Relaxed structures: P63mc BeO(10-10) on P212121 BaSiO3(001)

2 cells of BeO(10-10) on 1 of BaSiO3(001), with [0001] along [100]; the film is strained by +4.7% and +3.7% in the plane and −1.6% along its normal. The learned potential PET-MAD placed the film on the substrate, for up to three pairs of terminations. DFT then relaxed up to 6 Å on each side of the interface, with the rest of the substrate held and the rest of the film rigid, and the same atoms of each slab alone.

The slab of P212121 BaSiO3(001) alone (6 Ba, 18 O and 6 Si atoms), relaxed in r2SCAN+rVV10:
30
Lattice="4.5694 0 0 0 5.5765 0 0 0 30.24" pbc="T T F"
O 3.473 2.272 6.91
Ba 1.258 3.793 7.201
O 3.467 5.154 7.697
Si 3.771 1.128 7.967
O 0.84 1.173 8.347
O 3.126 1.515 9.476
Si 1.502 1.656 9.795
O 1.205 3.227 9.984
Ba 3.545 4.535 10.65
O 1.159 0.664 11
O 3.412 3.43 13.034
Ba 1.054 1.756 13.357
O 3.398 0.448 13.945
Si 3.098 4.471 14.208
O 1.476 4.358 14.577
O 3.761 4.007 15.666
Si 0.814 3.893 16.035
O 1.114 2.341 16.298
Ba 3.339 1.032 16.886
O 1.127 4.935 17.209
O 3.452 2.128 19.244
Ba 1.262 3.819 19.585
O 3.491 5.131 20.256
Si 3.789 1.125 20.445
O 0.844 1.265 20.767
O 3.126 1.609 21.893
Si 1.487 1.662 22.272
O 1.184 3.216 22.528
Ba 3.535 4.561 23.023
O 1.187 0.53 23.342
